Relaxed surfaces of ZrPo3 (P21/m)

Miller indices refer to the conventional cell with roughly a = 6.2 Å, b = 4.1 Å, c = 10.4 Å, beta = 98.0°. A slab's termination, or an adsorbate's site, needn't be the most stable one. Unless it was free, the lattice is the bulk crystal's, which may come from another functional.

A (001) slab (6 Po and 2 Zr atoms), relaxed in r2SCAN+D4:
8
Lattice="3.9941 0 0 0 6.2178 0 0 0 22.0247" pbc="T T F"
Po 2.996 0.717 7.515
Po 2.996 3.737 7.495
Zr 0.999 2.234 9.24
Po 0.999 5.341 10.457
Po 2.996 2.238 11.568
Zr 2.996 5.344 12.784
Po 0.999 0.643 14.51
Po 0.999 3.841 14.53
